Relaxed crystal structures

LiIr (Pmmn), relaxed in r2SCAN:
{"group": "Pmmn", "origin": 2, "cell": {"a": 2.668, "b": 4.397, "c": 4.582}, "sites": [["Li", "2a", 0.25, 0.25, 0.0607], ["Ir", "2b", 0.25, 0.75, 0.4437]]}
